Relaxed structures: Fm-3m NaF(100) on Fm-3m K2PtCl6(100)

5 cells of NaF(100) on 1 of K2PtCl6(100), with [031] along [011]; the film is strained by −5.0% and −5.0% in the plane and +1.8% along its normal. The learned potential PET-MAD placed the film on the substrate, for up to three pairs of terminations. DFT then relaxed up to 6 Å on each side of the interface, with the rest of the substrate held and the rest of the film rigid, and the same atoms of each slab alone.

The interface (24 Cl, 40 F, 8 K, 40 Na and 4 Pt atoms), relaxed in r2SCAN+rVV10:
116
Lattice="6.8319 0 0 0 6.8319 0 0 0 51.2" pbc="T T F"
Cl 3.388 3.41 6.593
K 3.358 6.827 7.054
Pt 3.417 3.411 8.946
Cl 1.765 1.764 9.007
Cl 5.075 1.769 8.958
Cl 1.751 5.043 8.997
Cl 5.064 5.064 8.959
Cl 3.441 3.414 11.272
K 0.003 3.412 11.377
K 3.419 6.827 11.455
Cl 6.825 6.83 11.502
Pt 0 0 13.834
Cl 1.645 1.645 13.834
Cl 5.187 1.645 13.834
Cl 1.645 5.187 13.834
Cl 5.187 5.187 13.834
Cl 0 0 16.161
K 3.416 0 16.25
K 0 3.416 16.25
Cl 3.416 3.416 16.338
Cl 1.771 1.771 18.665
Cl 5.061 1.771 18.665
Pt 3.416 3.416 18.665
Cl 1.771 5.061 18.665
Cl 5.061 5.061 18.665
Cl 3.422 3.417 20.99
K 3.425 0.005 21.134
K 0.005 3.421 21.07
Cl 6.829 0.009 21.198
Pt 0.018 0.003 23.525
Cl 5.172 1.619 23.535
Cl 1.638 1.678 23.48
Cl 1.696 5.218 23.499
Cl 5.231 5.159 23.505
K 0.04 3.419 25.533
Cl 0.043 6.83 25.852
F 5.609 2.761 27.989
F 1.401 4.054 27.967
Na 4.902 0.666 28.099
Na 2.115 6.146 28.063
Na 3.504 3.407 28.173
F 2.847 1.356 28.266
F 4.167 5.456 28.282
Na 0.793 1.998 28.393
Na 6.224 4.818 28.396
F 0.098 6.822 28.572
F 3.51 3.404 30.531
F 4.882 0.682 30.634
Na 2.832 1.335 30.58
F 0.781 2.072 30.645
Na 5.545 2.707 30.629
Na 1.477 4.107 30.634
F 6.242 4.742 30.648
Na 4.189 5.474 30.586
F 2.142 6.13 30.644
Na 0.097 6.822 30.738
F 2.827 1.362 32.948
Na 3.514 3.405 32.942
F 4.2 5.449 32.95
Na 4.871 0.669 32.968
Na 0.781 2.045 32.976
F 5.559 2.717 32.958
F 1.468 4.093 32.96
Na 6.246 4.765 32.977
Na 2.155 6.142 32.97
F 0.097 6.822 32.998
F 4.88 0.672 35.299
Na 2.831 1.355 35.299
F 0.781 2.039 35.299
Na 5.563 2.722 35.299
F 3.514 3.405 35.299
Na 1.464 4.088 35.299
F 6.247 4.771 35.299
Na 4.197 5.455 35.299
F 2.147 6.138 35.299
Na 0.098 6.821 35.299
Na 4.88 0.672 37.612
F 2.831 1.355 37.612
Na 0.781 2.039 37.612
F 5.563 2.722 37.612
Na 3.514 3.405 37.612
F 1.464 4.088 37.612
Na 6.247 4.771 37.612
F 4.197 5.455 37.612
Na 2.147 6.138 37.612
F 0.098 6.821 37.612
F 4.88 0.672 39.925
Na 2.831 1.355 39.925
F 0.781 2.039 39.925
Na 5.563 2.722 39.925
F 3.514 3.405 39.925
Na 1.464 4.088 39.925
F 6.247 4.771 39.925
Na 4.197 5.455 39.925
F 2.147 6.138 39.925
Na 0.098 6.821 39.925
F 2.838 1.36 42.248
F 5.571 2.727 42.248
F 1.472 4.093 42.248
F 4.205 5.459 42.248
F 0.106 6.826 42.248
Na 4.886 0.676 42.258
Na 0.787 2.043 42.258
Na 3.52 3.409 42.258
Na 6.253 4.775 42.258
Na 2.154 6.142 42.258
F 4.882 0.672 44.615
Na 2.832 1.354 44.565
F 0.783 2.038 44.615
Na 5.564 2.72 44.565
F 3.515 3.405 44.615
Na 1.465 4.087 44.565
F 6.248 4.771 44.615
Na 4.198 5.453 44.565
F 2.149 6.137 44.615
Na 0.099 6.82 44.565

The strained slab of Fm-3m NaF(100) alone (40 F and 40 Na atoms), relaxed in r2SCAN+rVV10:
80
Lattice="6.8319 0 0 0 6.8319 0 0 0 30.24" pbc="T T F"
Na 4.885 0.673 6.984
F 2.836 1.356 6.968
Na 0.787 2.039 6.984
F 5.569 2.722 6.967
Na 3.52 3.405 6.982
F 1.47 4.088 6.967
Na 6.253 4.771 6.983
F 4.203 5.455 6.966
Na 2.153 6.138 6.982
F 0.103 6.821 6.967
F 4.885 0.672 9.312
Na 2.835 1.356 9.311
F 0.786 2.039 9.313
Na 5.569 2.722 9.307
F 3.519 3.405 9.312
Na 1.47 4.088 9.306
F 6.252 4.771 9.312
Na 4.203 5.454 9.304
F 2.153 6.138 9.312
Na 0.103 6.821 9.307
Na 4.885 0.673 11.642
F 2.836 1.356 11.643
Na 0.786 2.039 11.645
F 5.568 2.722 11.643
Na 3.519 3.406 11.643
F 1.469 4.089 11.643
Na 6.251 4.772 11.641
F 4.202 5.455 11.642
Na 2.153 6.138 11.641
F 0.103 6.822 11.643
F 4.885 0.673 13.974
Na 2.836 1.356 13.974
F 0.786 2.039 13.974
Na 5.568 2.723 13.974
F 3.519 3.406 13.974
Na 1.469 4.089 13.974
F 6.252 4.772 13.974
Na 4.202 5.455 13.974
F 2.152 6.138 13.974
Na 0.103 6.822 13.974
Na 4.885 0.673 16.287
F 2.836 1.356 16.287
Na 0.786 2.039 16.287
F 5.568 2.723 16.287
Na 3.519 3.406 16.287
F 1.469 4.089 16.287
Na 6.252 4.772 16.287
F 4.202 5.455 16.287
Na 2.152 6.138 16.287
F 0.103 6.822 16.287
F 4.885 0.673 18.601
Na 2.836 1.356 18.601
F 0.786 2.039 18.601
Na 5.568 2.723 18.601
F 3.519 3.406 18.601
Na 1.469 4.089 18.601
F 6.252 4.772 18.601
Na 4.202 5.455 18.601
F 2.152 6.138 18.601
Na 0.103 6.822 18.601
Na 4.891 0.677 20.933
F 2.843 1.361 20.923
Na 0.792 2.043 20.933
F 5.576 2.727 20.923
Na 3.525 3.41 20.933
F 1.477 4.094 20.923
Na 6.258 4.776 20.933
F 4.21 5.46 20.923
Na 2.159 6.142 20.933
F 0.111 6.826 20.923
Na 2.837 1.355 23.24
Na 5.569 2.721 23.24
Na 1.47 4.088 23.24
Na 4.203 5.454 23.24
Na 0.104 6.82 23.24
F 4.887 0.672 23.29
F 0.788 2.039 23.29
F 3.52 3.405 23.29
F 6.253 4.772 23.29
F 2.154 6.138 23.29
